Relaxed point defects in Lu2Mo4O15 (P21/c)

Each is one defect in a periodic cell, named by the atoms that it adds and removes. Nearby atoms may have rearranged, and its site needn't be the most stable one. Unless it was free, the lattice is the bulk crystal's, which may come from another functional.

One interstitial Si atom (Lu8Mo16O60Si, charge +2, atomic moments summing to 1.8 μB), loosely relaxed in r2SCAN:
85
Lattice="-4.0483 0 -10.1052 6.7438 -9.4864 -0.008 -6.7438 -9.4864 0.008" pbc="T T T"
O -4.103 -9.503 -10.051
Mo -0.147 -7.01 -10.021
Mo -7.862 -7.688 -9.426
O -2.228 -12.831 -9.257
O -2.43 -3.335 -9.317
O -1.301 -5.988 -9.193
O -6.856 -11.213 -9.123
O -0.187 -10.847 -9.071
Si -5.579 -5.739 -9.032
O -2.957 -16.369 -8.886
O -6.206 -8.399 -8.857
O 0.818 -7.99 -8.807
Mo -3.861 -18.042 -8.554
O -7.16 -5.975 -8.645
Mo -3.952 -8.549 -8.51
O -8.676 -9.097 -8.382
O -4.286 -6.656 -8.423
O -2.24 -8.574 -8.264
O -5.089 -4.388 -8.135
O -4.799 -14.211 -8.032
Lu -2.537 -14.426 -7.804
Lu -2.678 -4.942 -7.843
Lu -6.769 -9.923 -7.298
Lu -0.061 -9.577 -7.295
O -4.516 -9.424 -7.143
O 2.293 -9.2 -7.084
O -0.67 -4.388 -7.046
O -0.626 -13.557 -6.776
Mo -5.736 -13.504 -6.721
O -5.739 -11.769 -6.613
Mo 1.021 -13.134 -6.495
O 0.943 -11.421 -6.392
O -3.488 -3.434 -6.378
O -3.329 -12.994 -6.264
O -1.667 -10.607 -6.225
O -2.474 -15.875 -6.136
O -1.646 -1.228 -6.079
O -2.648 -6.24 -6.038
O -7.033 -8.162 -5.916
O -0.333 -7.914 -5.944
Mo -2.563 -11.754 -5.226
Mo -2.614 -2.358 -5.176
O 1.33 -4.881 -5.133
Mo -1.445 -16.721 -4.976
Mo -1.562 -7.127 -4.954
O 1.349 -13.978 -4.917
O -3.784 -10.928 -4.278
O 2.957 -10.996 -4.206
O -1.477 -12.559 -4.105
O -2.477 -8.327 -4.08
O -1.561 -3.265 -4.135
O -2.442 -17.794 -4.023
O -0.603 -15.509 -3.943
O -0.742 -6.046 -3.81
O -4.983 -7.356 -3.55
O 1.713 -7.431 -3.486
Mo 1.787 -5.692 -3.505
Mo -5.027 -5.628 -3.385
O -3.264 -14.806 -3.315
O -3.369 -5.22 -3.077
O 0.433 -9.77 -3.004
O -6.282 -9.681 -3
Lu -4.045 -9.287 -2.83
Lu 2.702 -9.304 -2.813
Lu -1.365 -13.985 -2.37
Lu -1.304 -4.53 -2.224
O 0.995 -4.977 -2.144
O 0.847 -14.57 -1.991
O 4.672 -10.101 -1.948
O -2.066 -10.005 -1.882
Mo -0.377 -0.914 -1.652
O -0.386 -12.139 -1.554
Mo -0.397 -10.404 -1.612
O -0.27 -2.647 -1.63
O -3.001 -13.054 -1.171
O -4.698 -10.708 -1.174
O 1.954 -10.726 -1.171
O 3.904 -12.838 -1.061
O 3.002 -8.036 -0.999
O -3.934 -7.892 -1.017
O -1.716 -15.573 -0.857
O -1.326 -5.7 -0.485
Mo -3.917 -11.961 -0.16
Mo 2.892 -11.808 -0.105
O 6.65 -9.518 -0.03

One interstitial Si atom (Lu8Mo16O60Si, charge +4), loosely relaxed in r2SCAN:
85
Lattice="-4.0483 0 -10.1052 6.7438 -9.4864 -0.008 -6.7438 -9.4864 0.008" pbc="T T T"
O -4.005 -9.408 -10.06
O 2.599 -9.558 -10.026
Mo -0.189 -6.98 -10.017
O -2.159 -12.838 -9.251
Mo -7.807 -7.765 -9.339
O -2.45 -3.319 -9.338
O -1.358 -5.962 -9.231
O -6.904 -11.176 -9.069
O -0.149 -10.804 -9.066
Si -5.586 -5.728 -9.053
O -6.266 -8.496 -8.992
O -3.049 -16.387 -8.882
O 0.908 -7.877 -8.759
Mo -3.992 -17.969 -8.62
O -7.174 -6.059 -8.641
Mo -3.767 -8.537 -8.513
O -4.332 -6.726 -8.483
O -8.753 -9.07 -8.445
O -2.066 -8.584 -8.223
O -5.094 -4.43 -8.122
O -4.822 -14.193 -8.038
Lu -2.583 -14.382 -7.778
Lu -2.703 -4.91 -7.829
Lu -6.713 -10.005 -7.197
Lu -0.101 -9.641 -7.225
O -4.473 -9.423 -7.226
O 2.36 -9.211 -7.135
O -0.692 -4.349 -7.078
O -0.639 -13.569 -6.799
Mo -5.756 -13.523 -6.705
Mo 1.001 -13.148 -6.472
O -5.715 -11.787 -6.507
O -3.525 -3.438 -6.374
O 0.925 -11.435 -6.327
O -2.474 -15.888 -6.162
O -3.355 -13.03 -6.217
O -1.723 -10.626 -6.224
O -2.618 -6.292 -6.112
O -1.667 -1.233 -6.107
O -7.023 -8.153 -6.001
O -0.269 -7.934 -5.929
Mo -2.585 -11.776 -5.198
O 1.285 -4.983 -5.173
Mo -2.614 -2.376 -5.183
Mo -1.433 -16.731 -5.013
Mo -1.549 -7.161 -4.989
O 1.315 -14.006 -4.917
O -3.784 -10.96 -4.217
O 3.003 -11.023 -4.159
O -1.54 -3.31 -4.197
O -2.417 -17.817 -4.064
O -1.448 -12.554 -4.116
O -2.485 -8.368 -4.144
O -0.617 -15.526 -3.956
O -0.789 -6.085 -3.812
O -4.983 -7.359 -3.465
Mo 1.778 -5.698 -3.502
O 1.746 -7.436 -3.418
Mo -5.067 -5.627 -3.353
O -3.289 -14.749 -3.325
O -6.245 -9.711 -3.08
O -3.419 -5.178 -3.057
O 0.456 -9.786 -3.03
Lu -3.997 -9.273 -2.833
Lu 2.745 -9.31 -2.812
Lu -1.387 -13.946 -2.387
Lu -1.336 -4.548 -2.263
O 0.958 -4.984 -2.16
O 0.794 -14.564 -1.969
O 4.784 -10.015 -1.892
O -2.032 -9.923 -1.827
O -0.243 -2.648 -1.779
Mo -0.276 -0.932 -1.704
O -0.396 -12.098 -1.553
Mo -0.358 -10.37 -1.616
O -3.019 -12.966 -1.171
O 1.978 -10.709 -1.162
O 3.967 -12.773 -1.067
O -4.772 -10.625 -1.123
O -1.811 -15.545 -0.891
O 2.996 -8.067 -0.94
O -4.003 -7.881 -0.917
O -1.398 -5.704 -0.504
Mo -3.945 -11.911 -0.141
Mo 2.934 -11.782 -0.096

One interstitial Si atom (Lu8Mo16O60Si), loosely relaxed in r2SCAN:
85
Lattice="-4.0483 0 -10.1052 6.7438 -9.4864 -0.008 -6.7438 -9.4864 0.008" pbc="T T T"
Mo -0.281 -7.052 -9.99
O 2.496 -9.721 -9.901
Mo -5.796 -7.071 -9.812
O -2.296 -13.056 -9.365
O -2.57 -3.401 -9.37
Si -8.402 -7.419 -9.274
O -5.884 -8.859 -9.241
O -1.414 -6.006 -9.15
O -0.324 -11.004 -9.076
O -3.139 -16.223 -9.012
O -6.946 -11.411 -8.966
O 0.723 -8.025 -8.811
Mo -3.882 -8.569 -8.559
O -7.237 -6.447 -8.604
O -8.662 -8.82 -8.474
O -4.258 -6.7 -8.507
Mo -4.019 -18.022 -8.401
O -2.119 -8.704 -8.28
O -5.106 -4.267 -8.081
O -4.97 -13.989 -8.019
Lu -2.906 -4.97 -7.864
Lu -2.781 -14.336 -7.691
Lu -6.795 -9.796 -7.404
Lu -0.228 -9.624 -7.352
O -4.575 -9.234 -7.085
O -0.828 -4.3 -7.007
O -0.829 -13.566 -6.879
O 2.208 -9.07 -6.891
Mo -5.916 -13.369 -6.667
Mo 0.858 -13.177 -6.642
O -5.903 -11.641 -6.457
O 0.866 -11.439 -6.534
O -3.454 -3.454 -6.304
O -1.731 -1.156 -6.252
O -2.592 -15.889 -6.152
O -3.472 -12.843 -6.154
O -1.74 -10.541 -6.06
O -2.726 -6.299 -6.064
O -0.391 -7.957 -5.958
O -7.086 -8.139 -5.91
O 1.295 -4.89 -5.193
Mo -2.56 -2.321 -5.248
O 1.275 -14.133 -5.083
Mo -2.664 -11.658 -5.069
Mo -1.525 -16.719 -4.99
Mo -1.595 -7.123 -4.986
O 3.01 -10.993 -4.258
O -1.402 -3.158 -4.21
O 4.251 -8.336 -4.051
O -1.566 -12.549 -4.018
O -3.781 -10.775 -4.043
O -2.449 -8.244 -3.957
O -0.732 -5.958 -3.957
O -0.707 -15.543 -3.921
Mo 1.733 -5.735 -3.565
O 1.68 -7.47 -3.525
O -4.871 -7.209 -3.461
Mo -4.989 -5.482 -3.463
O -3.326 -14.829 -3.362
O -3.352 -4.947 -3.171
O 0.527 -9.915 -2.985
Lu 2.731 -9.383 -2.78
O -6.195 -9.363 -2.656
Lu -3.958 -9.062 -2.51
Lu -1.241 -4.424 -2.381
Lu -1.425 -14.01 -2.327
O 0.963 -5.006 -2.186
O 0.824 -14.401 -2.112
O 4.703 -10.073 -1.926
O -1.985 -9.867 -1.762
O -0.198 -2.599 -1.699
Mo -0.352 -10.453 -1.567
Mo -0.348 -0.854 -1.506
O -0.498 -12.189 -1.427
O 2.208 -11.179 -1.407
O -3.098 -13.085 -1.172
O -1.178 -6.451 -1.209
O -4.639 -10.642 -1.025
O 2.872 -8.09 -0.99
O -1.845 -15.624 -0.849
O -2.582 -3.744 -0.77
O -3.717 -7.624 -0.65
Mo 2.968 -12.11 -0.124
Mo -3.984 -12.018 -0.1
O 0.364 -9.667 -0.075

One interstitial Si atom (Lu8Mo16O60Si, charge -2, atomic moments summing to 1.8 μB), loosely relaxed in r2SCAN:
85
Lattice="-4.0483 0 -10.1052 6.7438 -9.4864 -0.008 -6.7438 -9.4864 0.008" pbc="T T T"
Mo -6.916 -7.068 -9.985
Mo -0.008 -6.761 -9.998
O -3.982 -0.061 -10.042
Si -0.995 -9.397 -9.862
O -1.235 -15.408 -9.214
O -2.589 -12.866 -9.201
O -6.847 -10.89 -9.162
O -0.316 -10.869 -9.194
O -2.319 -3.198 -9.203
O 0.331 -8.499 -9.131
O -1.018 -5.733 -9.026
O -3.761 -16.384 -8.659
O -6.012 -8.026 -8.734
O -3.521 -6.767 -8.681
O -2.037 -9.125 -8.586
Mo -3.896 -8.471 -8.605
Mo -3.616 -18.126 -8.484
O -8.628 -8.88 -8.146
O -4.932 -4.535 -8.088
O -5.014 -14.117 -7.947
Lu -2.765 -14.552 -7.802
Lu -2.696 -4.896 -7.821
Lu -6.72 -9.696 -7.268
Lu 0.012 -9.767 -7.19
O -4.474 -9.341 -7.18
O 2.192 -9.314 -7.149
O -0.771 -13.819 -7.003
O -0.77 -4.207 -6.805
Mo 0.935 -13.388 -6.699
Mo -5.798 -13.347 -6.569
O -5.804 -11.596 -6.546
O 0.835 -11.633 -6.485
O -3.393 -3.385 -6.279
O -3.377 -12.99 -6.247
O -1.696 -10.622 -6.102
O -2.59 -6.26 -6.061
O -2.562 -15.884 -6.037
O -8.316 -10.64 -6.036
O -0.36 -8.014 -5.953
O -6.949 -8.013 -5.842
Mo -2.605 -11.794 -5.173
O -5.369 -4.845 -5.153
Mo -2.527 -2.314 -5.15
Mo -1.547 -7.156 -4.963
O 1.353 -4.719 -4.962
Mo -1.439 -16.664 -4.921
O -3.854 -10.972 -4.261
O 3.026 -10.962 -4.165
O -2.511 -8.318 -4.088
O -1.466 -3.207 -4.067
O -2.353 -17.819 -3.984
O -1.505 -12.586 -4.041
O -0.67 -15.468 -3.847
O -0.658 -6.103 -3.833
O -5.008 -7.395 -3.499
O 1.85 -7.394 -3.536
Mo -4.985 -5.637 -3.507
Mo 1.781 -5.642 -3.401
O -3.248 -5.313 -3.269
O -3.28 -14.705 -3.082
O 0.566 -9.772 -3.013
O -6.315 -9.699 -2.953
Lu -4.112 -9.289 -2.836
Lu 2.789 -9.257 -2.807
Lu -1.256 -13.926 -2.278
Lu -1.342 -4.554 -2.301
O 0.975 -14.273 -2.171
O -2.118 -10.121 -2.109
O 0.894 -5.005 -2.024
O 4.661 -9.976 -1.771
Mo -0.433 -10.339 -1.684
Mo -0.346 -0.957 -1.552
O -0.269 -12.061 -1.419
O -0.471 -2.712 -1.435
O -4.706 -10.866 -1.277
O -3.002 -3.672 -1.099
O -3.804 -8.095 -0.955
O -1.415 -15.644 -0.919
O -2.825 -13.051 -0.931
O 2.199 -10.438 -0.866
O -1.693 -6.221 -0.854
O 2.895 -8.069 -0.836
O -0.191 -9.318 -0.201
Mo 2.707 -12.181 -0.111
Mo -3.828 -11.877 -0.099

One interstitial Si atom (Lu8Mo16O60Si, charge -1, atomic moments summing to 0.9 μB), loosely relaxed in r2SCAN:
85
Lattice="-4.0483 0 -10.1052 6.7438 -9.4864 -0.008 -6.7438 -9.4864 0.008" pbc="T T T"
Mo -6.928 -7.078 -9.988
Mo -0.009 -6.768 -9.997
O -3.974 -0.07 -10.039
Si -1 -9.41 -9.858
O -1.237 -15.42 -9.201
O -2.63 -12.877 -9.212
O -0.311 -10.847 -9.173
O -2.319 -3.202 -9.203
O -6.854 -10.893 -9.148
O 0.334 -8.483 -9.133
O -1.01 -5.733 -9.026
O -3.787 -16.394 -8.665
O -6.028 -8.044 -8.744
O -3.547 -6.747 -8.672
O -2.039 -9.091 -8.586
Mo -3.894 -8.462 -8.605
Mo -3.611 -18.127 -8.483
O -8.644 -8.889 -8.127
O -4.938 -4.478 -8.09
O -5.036 -14.124 -7.941
Lu -2.795 -14.537 -7.841
Lu -2.692 -4.896 -7.82
Lu -6.703 -9.701 -7.257
Lu 0.005 -9.769 -7.206
O -4.47 -9.33 -7.176
O 2.194 -9.298 -7.15
O -0.744 -13.816 -7.004
O -0.767 -4.209 -6.8
Mo 0.92 -13.389 -6.702
Mo -5.805 -13.353 -6.561
O -5.781 -11.607 -6.549
O 0.877 -11.647 -6.52
O -3.373 -13.001 -6.25
O -3.392 -3.406 -6.262
O -2.552 -15.869 -6.056
O -1.685 -10.637 -6.113
O -2.582 -6.256 -6.055
O -8.303 -10.654 -6.035
O -0.357 -8.019 -5.948
O -6.959 -8.012 -5.839
Mo -2.605 -11.798 -5.181
O -5.373 -4.847 -5.155
Mo -2.519 -2.322 -5.146
Mo -1.544 -7.161 -4.96
O 1.352 -4.717 -4.952
Mo -1.45 -16.656 -4.926
O -3.85 -10.974 -4.265
O 3.039 -10.961 -4.166
O -1.501 -12.596 -4.059
O -2.53 -8.305 -4.083
O -1.467 -3.219 -4.058
O -2.37 -17.801 -3.98
O -0.669 -15.449 -3.864
O -0.671 -6.097 -3.827
O -5.047 -7.382 -3.456
O 1.829 -7.386 -3.513
Mo -4.985 -5.641 -3.503
Mo 1.78 -5.64 -3.392
O -3.284 -5.306 -3.282
O -3.288 -14.694 -3.089
O 0.565 -9.778 -3.021
O -6.305 -9.721 -2.968
Lu -4.091 -9.304 -2.828
Lu 2.77 -9.271 -2.799
Lu -1.269 -13.912 -2.283
Lu -1.332 -4.545 -2.275
O 0.978 -14.342 -2.153
O -2.106 -10.119 -2.101
O 0.901 -5.02 -2.008
O 4.702 -9.952 -1.781
Mo -0.42 -10.342 -1.679
Mo -0.339 -0.941 -1.559
O -0.42 -2.688 -1.471
O -0.268 -12.068 -1.444
O -4.701 -10.854 -1.268
O -2.963 -3.671 -1.121
O -3.835 -8.093 -0.953
O -1.434 -15.643 -0.928
O -2.828 -13.046 -0.934
O 2.229 -10.432 -0.875
O -1.707 -6.231 -0.861
O 2.909 -8.056 -0.836
O -0.183 -9.315 -0.2
Mo 2.722 -12.218 -0.096
Mo -3.828 -11.875 -0.093

One interstitial Si atom (Lu8Mo16O60Si, charge +1, atomic moments summing to 2.7 μB), loosely relaxed in r2SCAN:
85
Lattice="-4.0483 0 -10.1052 6.7438 -9.4864 -0.008 -6.7438 -9.4864 0.008" pbc="T T T"
O -4.097 -9.494 -10.07
Mo -0.163 -7.015 -10.014
Mo -7.851 -7.684 -9.447
O -2.278 -12.814 -9.273
O -2.417 -3.329 -9.321
O -1.328 -5.985 -9.216
O -6.847 -11.209 -9.141
O -0.218 -10.823 -9.075
Si -5.563 -5.713 -9.019
O -2.926 -16.349 -8.884
O -6.194 -8.416 -8.871
O 0.816 -7.979 -8.793
O -7.152 -5.993 -8.662
Mo -3.844 -18.009 -8.551
Mo -3.975 -8.55 -8.509
O -8.687 -9.109 -8.415
O -4.294 -6.667 -8.387
O -2.262 -8.564 -8.27
O -5.056 -4.393 -8.156
O -4.771 -14.201 -8.035
Lu -2.436 -14.394 -7.753
Lu -2.704 -4.933 -7.841
Lu -6.783 -9.918 -7.309
Lu -0.054 -9.593 -7.276
O -4.524 -9.434 -7.14
O 2.299 -9.15 -7.082
O -0.653 -4.408 -7.075
O -0.672 -13.521 -6.79
Mo -5.722 -13.509 -6.735
O -5.753 -11.77 -6.626
Mo 1.058 -13.069 -6.488
O 0.922 -11.346 -6.365
O -3.438 -3.432 -6.358
O -3.353 -12.993 -6.242
O -1.691 -10.589 -6.223
O -2.517 -15.904 -6.13
O -1.647 -1.215 -6.067
O -2.621 -6.236 -6.035
O -7.046 -8.171 -5.928
O -0.321 -7.912 -5.939
Mo -2.545 -11.766 -5.227
Mo -2.597 -2.359 -5.153
O 1.326 -4.9 -5.144
Mo -1.475 -16.75 -4.982
O 1.386 -14.09 -4.931
Mo -1.546 -7.124 -4.947
O -3.768 -10.93 -4.283
O 2.959 -11.016 -4.179
O -1.47 -12.546 -4.075
O -2.457 -8.333 -4.081
O -1.53 -3.259 -4.116
O 4.273 -8.354 -4.048
O -0.667 -15.563 -3.92
O -0.716 -6.054 -3.796
O -4.976 -7.374 -3.609
O 1.709 -7.428 -3.461
Mo 1.776 -5.687 -3.505
Mo -4.991 -5.634 -3.421
O -3.278 -14.794 -3.313
O -3.316 -5.269 -3.051
O 0.419 -9.774 -3.006
O -6.298 -9.701 -3.004
Lu -4.06 -9.274 -2.859
Lu 2.687 -9.316 -2.812
Lu -1.341 -13.996 -2.379
Lu -1.321 -4.542 -2.209
O 0.993 -4.951 -2.147
O 0.847 -14.538 -2.047
O 4.664 -10.104 -1.938
O -2.084 -10.007 -1.888
Mo -0.415 -10.402 -1.61
O -0.286 -2.642 -1.586
Mo -0.385 -0.911 -1.639
O -0.402 -12.135 -1.525
O -2.999 -13.055 -1.18
O -4.704 -10.704 -1.185
O 1.95 -10.739 -1.188
O 3.897 -12.856 -1.031
O 2.996 -8.054 -0.989
O -3.919 -7.888 -1.044
O -1.731 -15.581 -0.854
O -1.313 -5.715 -0.466
Mo -3.912 -11.956 -0.173
Mo 2.873 -11.811 -0.099
O 6.647 -9.473 -0.039

One interstitial Si atom (Lu8Mo16O60Si, charge +3, atomic moments summing to 0.9 μB), loosely relaxed in r2SCAN:
85
Lattice="-4.0483 0 -10.1052 6.7438 -9.4864 -0.008 -6.7438 -9.4864 0.008" pbc="T T T"
O -4.059 -9.44 -10.051
Mo -0.161 -7.007 -10.014
Mo -7.825 -7.727 -9.365
O -2.21 -12.841 -9.259
O -2.418 -3.32 -9.312
O -1.334 -5.994 -9.201
O -6.858 -11.18 -9.092
O -0.177 -10.848 -9.063
Si -5.562 -5.713 -9.071
O -2.917 -16.39 -8.875
O -6.271 -8.454 -8.938
O 0.822 -7.964 -8.782
O -7.15 -6.011 -8.686
Mo -3.928 -18.022 -8.558
O -8.72 -9.093 -8.467
Mo -3.82 -8.547 -8.511
O -4.326 -6.714 -8.471
O -2.122 -8.604 -8.233
O -5.072 -4.411 -8.141
O -4.812 -14.209 -8.031
Lu -2.57 -14.405 -7.792
Lu -2.672 -4.929 -7.835
Lu -0.078 -9.598 -7.268
Lu -6.74 -9.983 -7.235
O -4.496 -9.421 -7.198
O 2.296 -9.189 -7.077
O -0.675 -4.376 -7.045
O -0.625 -13.578 -6.806
Mo -5.739 -13.515 -6.705
Mo 1.015 -13.146 -6.494
O -5.729 -11.777 -6.547
O 0.932 -11.436 -6.371
O -3.502 -3.44 -6.373
O -3.34 -13.003 -6.247
O -1.682 -10.619 -6.211
O -2.475 -15.868 -6.14
O -2.651 -6.275 -6.074
O -1.679 -1.214 -6.114
O -7.039 -8.157 -5.979
O -0.318 -7.925 -5.926
Mo -2.572 -11.764 -5.208
Mo -2.624 -2.354 -5.186
O 1.326 -4.926 -5.147
Mo -1.442 -16.726 -4.996
Mo -1.563 -7.135 -4.961
O 1.331 -13.991 -4.923
O -3.785 -10.931 -4.253
O 2.955 -11.005 -4.201
O -1.547 -3.251 -4.166
O -2.441 -17.803 -4.054
O -1.475 -12.568 -4.101
O -2.477 -8.331 -4.08
O -0.607 -15.526 -3.949
O -0.76 -6.038 -3.824
O -4.976 -7.355 -3.509
O 1.705 -7.436 -3.45
Mo 1.783 -5.699 -3.495
Mo -5.038 -5.625 -3.375
O -3.272 -14.802 -3.305
O -3.384 -5.194 -3.078
O 0.433 -9.792 -3.024
O -6.271 -9.681 -3.013
Lu -4.033 -9.284 -2.821
Lu 2.711 -9.306 -2.815
Lu -1.373 -13.983 -2.368
Lu -1.31 -4.508 -2.256
O 0.981 -4.968 -2.151
O 0.832 -14.565 -1.985
O 4.687 -10.085 -1.96
O -2.047 -9.972 -1.844
Mo -0.366 -0.903 -1.662
O -0.388 -12.126 -1.554
Mo -0.375 -10.396 -1.613
O -0.262 -2.633 -1.65
O -2.995 -13.014 -1.163
O 1.95 -10.714 -1.16
O 3.917 -12.818 -1.065
O -4.709 -10.674 -1.145
O 3.004 -8.047 -0.987
O -3.978 -7.878 -0.951
O -1.741 -15.563 -0.849
O -1.332 -5.696 -0.52
Mo -3.913 -11.932 -0.145
Mo 2.899 -11.802 -0.101
O 6.626 -9.494 -0.022
